Relaxed structures: I-42d SiO2(101) on F-43m GaN(110)

4 cells of SiO2(101) on 6 of GaN(110), with [10-1] along [001]; the film is strained by +2.4% and −2.4% in the plane and −0.5% along its normal. The learned potential PET-MAD placed the film on the substrate, for up to three pairs of terminations. DFT then relaxed up to 6 Å on each side of the interface, with the rest of the substrate held and the rest of the film rigid, and the same atoms of each slab alone.

The strained slab of I-42d SiO2(101) alone (80 O and 40 Si atoms), relaxed in r2SCAN+rVV10:
120
Lattice="0 8.993 0 -9.5386 0 0 0 0 35.84" pbc="T T F"
O -4.994 4.991 7.191
O -0.286 4.998 7.174
Si -5.508 4.517 8.523
Si -0.749 4.519 8.524
O -2.315 4.047 8.826
O -7.081 4.052 8.812
O -4.811 3.107 9.242
O -0.035 3.117 9.236
Si -8.046 3.105 9.574
Si -3.283 3.094 9.575
O -5.226 5.54 9.871
O -0.45 5.546 9.866
O -2.782 1.644 10.069
O -7.551 1.653 10.071
O -8.126 4.213 11.28
O -3.362 4.212 11.286
Si -9.409 5.421 11.312
Si -4.641 5.419 11.316
O -5.797 8.905 11.309
O -1.026 8.903 11.309
Si -6.977 1.007 11.438
Si -2.207 1.004 11.438
O -8.935 6.835 11.95
O -4.167 6.836 11.948
O -6.425 2.32 12.229
O -1.658 2.32 12.227
O -8.166 0.334 12.296
O -3.397 0.333 12.297
Si -9.44 8.341 12.337
Si -4.672 8.341 12.337
Si -6.954 3.821 12.431
Si -2.186 3.821 12.431
O -5.717 4.833 12.386
O -0.947 4.83 12.38
O -7.691 3.926 13.846
O -2.921 3.926 13.846
O -5.306 8.422 13.846
O -0.537 8.422 13.846
O -5.916 2.805 15.391
O -1.147 2.805 15.391
Si -7.134 3.862 15.36
Si -2.365 3.862 15.36
O -8.301 7.301 15.391
O -3.532 7.301 15.391
Si -9.518 8.358 15.36
Si -4.749 8.358 15.36
O -9.03 0.821 15.867
O -4.261 0.821 15.867
O -6.645 5.318 15.867
O -1.876 5.318 15.867
O -8.302 3.335 16.337
O -3.532 3.335 16.337
O -5.917 7.832 16.337
O -1.148 7.832 16.337
Si -9.519 2.278 16.369
Si -4.75 2.278 16.369
Si -7.134 6.775 16.369
Si -2.365 6.775 16.369
O -5.306 2.212 17.884
O -0.537 2.212 17.884
O -7.691 6.709 17.884
O -2.921 6.709 17.884
O -8.301 1.091 19.43
O -3.532 1.091 19.43
Si -9.518 2.148 19.399
Si -4.749 2.148 19.399
O -5.916 5.588 19.43
O -1.147 5.588 19.43
Si -7.134 6.645 19.399
Si -2.365 6.645 19.399
O -9.03 3.604 19.906
O -4.261 3.604 19.906
O -6.645 8.101 19.906
O -1.876 8.101 19.906
Si -7.134 0.565 20.409
Si -2.365 0.565 20.409
O -5.917 1.622 20.376
O -1.148 1.622 20.376
Si -9.519 5.061 20.409
Si -4.75 5.061 20.409
O -8.302 6.118 20.376
O -3.532 6.118 20.376
O -7.691 0.499 21.923
O -2.921 0.499 21.923
O -5.306 4.995 21.923
O -0.537 4.995 21.923
O -8.188 3.816 23.351
O -3.419 3.816 23.351
Si -9.508 4.736 23.402
Si -4.739 4.736 23.402
Si -7.381 0.303 23.492
Si -2.611 0.303 23.492
O -6.311 8.084 23.642
O -1.542 8.084 23.642
O -9.203 6.186 24.123
O -4.434 6.186 24.123
O -6.868 1.663 24.161
O -2.099 1.663 24.161
O -5.821 4.045 24.337
O -1.052 4.045 24.337
O -8.701 8.831 24.298
O -3.932 8.831 24.298
Si -7.182 3.212 24.485
Si -2.413 3.212 24.485
Si -5.018 7.671 24.48
Si -0.249 7.671 24.48
O -7.752 3.438 25.96
O -2.982 3.438 25.96
O -5.381 7.441 26.083
O -0.612 7.441 26.083
Si -4.877 6.03 26.634
Si -0.108 6.03 26.634
O -5.844 4.884 27.015
O -1.074 4.884 27.015
O -8.146 5.827 26.994
O -3.377 5.827 26.994
Si -7.399 4.306 27.334
Si -2.629 4.306 27.334
O -7.641 3.687 28.702
O -2.872 3.687 28.702

The interface (72 Ga, 72 N, 80 O and 40 Si atoms), relaxed in r2SCAN+rVV10:
264
Lattice="0 8.993 0 -9.5386 0 0 0 0 51.2" pbc="T T F"
N -9.536 3.362 6.654
N -6.356 3.362 6.654
N -3.177 3.362 6.654
N -9.536 7.858 6.654
N -6.356 7.858 6.654
N -3.177 7.858 6.654
Ga -7.947 2.466 6.882
Ga -4.767 2.466 6.882
Ga -1.588 2.466 6.882
Ga -7.947 6.962 6.882
Ga -4.767 6.962 6.882
Ga -1.588 6.962 6.882
Ga -9.537 0.015 8.212
Ga -6.357 0.015 8.212
Ga -3.177 0.015 8.212
Ga -9.537 4.512 8.212
Ga -6.357 4.512 8.212
Ga -3.177 4.512 8.212
N -7.947 1.116 8.252
N -4.768 1.116 8.252
N -1.588 1.116 8.252
N -7.947 5.612 8.252
N -4.768 5.612 8.252
N -1.588 5.612 8.252
N -6.358 3.382 9.837
N -3.179 3.382 9.837
N 0.001 3.382 9.837
N -6.358 7.878 9.837
N -3.179 7.878 9.837
N 0.001 7.878 9.837
Ga -7.948 2.258 9.864
Ga -4.768 2.258 9.864
Ga -1.589 2.258 9.864
Ga -7.948 6.754 9.864
Ga -4.768 6.754 9.864
Ga -1.589 6.754 9.864
Ga -6.359 0 11.43
Ga -3.179 0 11.43
Ga 0 0 11.43
N -7.949 1.124 11.43
N -4.769 1.124 11.43
N -1.59 1.124 11.43
Ga -6.359 4.497 11.43
Ga -3.179 4.497 11.43
Ga 0 4.497 11.43
N -7.949 5.621 11.43
N -4.769 5.621 11.43
N -1.59 5.621 11.43
Ga -7.949 2.248 13.02
Ga -4.769 2.248 13.02
Ga -1.59 2.248 13.02
N -6.359 3.372 13.02
N -3.179 3.372 13.02
N 0 3.372 13.02
Ga -7.949 6.745 13.02
Ga -4.769 6.745 13.02
Ga -1.59 6.745 13.02
N -6.359 7.869 13.02
N -3.179 7.869 13.02
N 0 7.869 13.02
Ga -6.359 0 14.609
Ga -3.179 0 14.609
Ga 0 0 14.609
N -7.949 1.124 14.609
N -4.769 1.124 14.609
N -1.59 1.124 14.609
Ga -6.359 4.497 14.609
Ga -3.179 4.497 14.609
Ga 0 4.497 14.609
N -7.949 5.621 14.609
N -4.769 5.621 14.609
N -1.59 5.621 14.609
Ga -7.949 2.248 16.199
Ga -4.769 2.248 16.199
Ga -1.59 2.248 16.199
N -6.359 3.372 16.199
N -3.179 3.372 16.199
N 0 3.372 16.199
Ga -7.949 6.745 16.199
Ga -4.769 6.745 16.199
Ga -1.59 6.745 16.199
N -6.359 7.869 16.199
N -3.179 7.869 16.199
N 0 7.869 16.199
Ga -6.359 0 17.789
Ga -3.179 0 17.789
Ga 0 0 17.789
N -7.949 1.124 17.789
N -4.769 1.124 17.789
N -1.59 1.124 17.789
Ga -6.359 4.497 17.789
Ga -3.179 4.497 17.789
Ga 0 4.497 17.789
N -7.949 5.621 17.789
N -4.769 5.621 17.789
N -1.59 5.621 17.789
Ga -7.957 2.24 19.383
Ga -4.767 2.25 19.383
Ga -1.586 2.252 19.368
N -9.535 3.378 19.381
N -6.365 3.355 19.373
N -3.179 3.372 19.377
Ga -7.939 6.744 19.381
Ga -4.778 6.742 19.373
Ga -1.594 6.744 19.37
N -9.537 7.858 19.376
N -6.358 7.884 19.381
N -3.186 7.858 19.352
Ga -3.182 0.011 20.91
N -1.588 1.115 20.922
N -4.788 5.607 20.942
Ga -6.353 0.026 20.961
N -7.97 1.125 20.992
N -4.758 1.146 21.001
Ga -9.526 4.519 20.951
Ga -6.362 4.474 20.952
Ga -3.194 4.491 20.962
N -7.926 5.631 20.968
N -1.597 5.613 20.966
Ga -0.009 8.982 20.957
N -3.221 7.853 22.449
Ga -1.629 6.775 22.517
N -9.526 7.814 22.544
Ga -1.585 2.202 22.56
Ga -8.009 2.26 22.575
Ga -4.734 2.255 22.613
N -6.369 3.269 22.56
N -3.148 3.355 22.57
N -0.048 3.376 22.555
Ga -4.786 6.738 22.562
Ga -7.902 6.763 22.618
N -6.328 7.957 22.562
Ga -6.386 4.617 23.93
N -1.576 1.052 24.028
Ga -0.032 4.683 23.962
N -7.971 5.51 24.048
N -4.782 5.522 24.026
Ga -3.081 8.973 23.992
Ga -3.196 4.591 24.05
Ga -0.099 8.941 24.071
Ga -6.367 0.074 24.185
N -8.099 1.167 24.224
N -1.622 5.712 24.181
N -4.65 1.199 24.371
O -7.106 7.715 25.152
O -2.705 7.742 25.305
O -2.824 3.199 25.733
Si -8.437 1.877 25.789
Si -3.968 1.906 25.895
O -7.392 3.117 25.882
Si -1.579 6.585 25.882
O -0.178 7.629 25.863
O -0.322 2.57 26.182
O -4.92 7.555 26.204
Si -6.331 6.839 26.282
O -0.951 5.056 26.421
O -6.075 5.213 26.43
O -3.324 0.705 26.732
Si -1.486 3.568 26.742
O -8.207 0.656 26.815
O -5.057 2.731 26.759
Si -6.321 3.712 26.949
Si -3.547 8.015 26.958
Si -8.65 8.095 27.084
O -2.386 6.868 27.337
O -7.409 7.113 27.478
O -1.899 3.426 28.304
O -6.863 3.602 28.446
O -4.328 8.119 28.429
O -9.426 8.118 28.497
Si -1.502 3.639 29.898
Si -8.681 8.148 29.941
Si -3.872 8.16 29.942
O -7.449 0.207 29.966
O -2.675 0.242 29.997
Si -6.272 3.655 29.958
O -5.046 4.697 29.957
O -0.286 4.7 29.961
O -5.785 2.2 30.446
O -1.016 2.2 30.446
O -8.17 6.697 30.446
O -3.401 6.697 30.446
Si -6.274 0.743 30.949
Si -1.505 0.743 30.949
O -7.441 4.183 30.916
O -2.672 4.183 30.916
Si -8.659 5.24 30.949
Si -3.889 5.24 30.949
O -5.057 8.679 30.916
O -0.287 8.679 30.916
O -6.83 0.809 32.464
O -2.061 0.809 32.464
O -9.215 5.306 32.464
O -4.446 5.306 32.464
Si -6.274 0.873 33.978
Si -1.504 0.873 33.978
O -5.056 1.93 34.009
O -0.287 1.93 34.009
Si -8.658 5.37 33.978
Si -3.889 5.37 33.978
O -7.441 6.427 34.009
O -2.671 6.427 34.009
O -8.17 3.914 34.485
O -3.401 3.914 34.485
O -5.785 8.41 34.485
O -1.016 8.41 34.485
O -7.441 1.4 34.955
O -2.672 1.4 34.955
Si -8.659 2.457 34.988
Si -3.889 2.457 34.988
O -5.057 5.896 34.955
O -0.287 5.896 34.955
Si -6.274 6.953 34.988
Si -1.505 6.953 34.988
O -9.215 2.523 36.502
O -4.446 2.523 36.502
O -6.83 7.019 36.502
O -2.061 7.019 36.502
Si -8.658 2.587 38.017
Si -3.889 2.587 38.017
O -7.441 3.644 38.048
O -2.671 3.644 38.048
Si -6.274 7.083 38.017
Si -1.504 7.083 38.017
O -5.056 8.14 38.048
O -0.287 8.14 38.048
O -8.17 1.131 38.524
O -3.401 1.131 38.524
O -5.785 5.627 38.524
O -1.016 5.627 38.524
O -5.057 3.113 38.994
O -0.287 3.113 38.994
Si -6.274 4.17 39.026
Si -1.505 4.17 39.026
O -7.441 7.61 38.994
O -2.672 7.61 38.994
Si -8.659 8.667 39.026
Si -3.889 8.667 39.026
O -6.805 4.208 40.553
O -2.035 4.208 40.553
O -9.206 8.794 40.565
O -4.437 8.794 40.565
O -7.306 0.799 42.024
O -2.537 0.799 42.024
Si -6.211 4.416 42.046
Si -1.442 4.416 42.046
O -4.907 5.324 42.004
O -0.138 5.324 42.004
Si -8.492 8.643 42.012
Si -3.722 8.643 42.012
O -7.953 7.23 42.394
O -3.183 7.23 42.394
Si -5.927 1.345 42.498
Si -1.158 1.345 42.498
O -5.662 2.869 42.517
O -0.893 2.869 42.517
O -4.842 0.338 43.022
O -0.073 0.338 43.022
O -7.367 4.79 43.064
O -2.598 4.79 43.064
Si -8.613 5.87 43.178
Si -3.844 5.87 43.178
O -9.244 6.199 44.536
O -4.475 6.199 44.536

The strained slab of I-42d SiO2(101) alone (80 O and 40 Si atoms), relaxed in r2SCAN+rVV10:
120
Lattice="0 8.993 0 -9.5386 0 0 0 0 33.6" pbc="T T F"
O -8.204 5.799 6.738
O -3.132 5.946 6.735
O -5.668 5.869 7.586
O -6.982 3.557 7.841
Si -7.098 5.184 7.811
Si -4.238 6.554 7.811
O -4.362 8.182 7.846
O -2.223 3.565 7.858
O -9.123 8.174 7.863
Si -2.33 5.192 7.977
Si -9.007 6.547 7.982
O -0.899 5.868 8.233
O -5.999 1.124 8.806
O -1.228 1.125 8.815
Si -9.37 0.328 9.01
Si -4.604 0.323 9.005
O -8.392 1.61 9.047
O -3.624 1.603 9.05
Si -6.991 2.397 9.001
Si -2.226 2.392 9.008
O -3.43 5.81 9.069
O -7.899 5.934 9.07
O -6.781 3.328 10.312
O -2.017 3.333 10.316
O -9.294 8.369 10.332
O -4.526 8.372 10.328
O -7.423 0.212 11.845
O -2.654 0.21 11.845
Si -6.277 3.641 11.811
Si -1.508 3.641 11.814
O -5.068 4.71 11.847
O -0.298 4.711 11.843
Si -8.664 8.177 11.815
Si -3.897 8.177 11.811
O -5.785 2.206 12.327
O -1.016 2.206 12.327
O -8.17 6.702 12.327
O -3.401 6.702 12.327
Si -6.274 0.749 12.829
Si -1.505 0.749 12.829
O -7.442 4.188 12.797
O -2.672 4.188 12.797
Si -8.659 5.245 12.829
Si -3.89 5.245 12.829
O -5.057 8.685 12.797
O -0.288 8.685 12.797
O -6.831 0.815 14.345
O -2.061 0.815 14.345
O -9.215 5.311 14.345
O -4.446 5.311 14.345
Si -6.274 0.879 15.859
Si -1.504 0.879 15.859
O -5.056 1.936 15.89
O -0.287 1.936 15.89
Si -8.658 5.375 15.859
Si -3.889 5.375 15.859
O -7.441 6.432 15.89
O -2.672 6.432 15.89
O -8.17 3.919 16.366
O -3.401 3.919 16.366
O -5.785 8.416 16.366
O -1.016 8.416 16.366
O -7.442 1.405 16.836
O -2.672 1.405 16.836
O -5.057 5.902 16.836
O -0.288 5.902 16.836
Si -8.659 2.462 16.869
Si -3.89 2.462 16.869
Si -6.274 6.959 16.869
Si -1.505 6.959 16.869
O -9.215 2.528 18.383
O -4.446 2.528 18.383
O -6.831 7.025 18.383
O -2.061 7.025 18.383
Si -8.658 2.592 19.898
Si -3.889 2.592 19.898
O -7.441 3.649 19.928
O -2.672 3.649 19.928
Si -6.274 7.089 19.898
Si -1.504 7.089 19.898
O -5.056 8.146 19.928
O -0.287 8.146 19.928
O -8.17 1.136 20.405
O -3.401 1.136 20.405
O -5.785 5.633 20.405
O -1.016 5.633 20.405
O -5.057 3.119 20.875
O -0.288 3.119 20.875
Si -6.274 4.176 20.907
Si -1.505 4.176 20.907
O -7.442 7.615 20.875
O -2.672 7.615 20.875
Si -8.659 8.672 20.907
Si -3.89 8.672 20.907
O -6.805 4.214 22.433
O -2.036 4.214 22.433
O -9.206 8.8 22.445
O -4.437 8.8 22.445
O -7.306 0.805 23.905
O -2.537 0.805 23.905
Si -6.211 4.422 23.927
Si -1.442 4.422 23.927
O -4.907 5.329 23.884
O -0.138 5.329 23.884
Si -8.492 8.648 23.893
Si -3.723 8.648 23.893
O -7.953 7.235 24.275
O -3.184 7.235 24.275
Si -5.928 1.351 24.379
Si -1.158 1.351 24.379
O -5.662 2.875 24.398
O -0.893 2.875 24.398
O -4.843 0.343 24.903
O -0.073 0.343 24.903
O -7.368 4.795 24.945
O -2.599 4.795 24.945
Si -8.613 5.876 25.059
Si -3.844 5.876 25.059
O -9.245 6.205 26.417
O -4.475 6.205 26.417
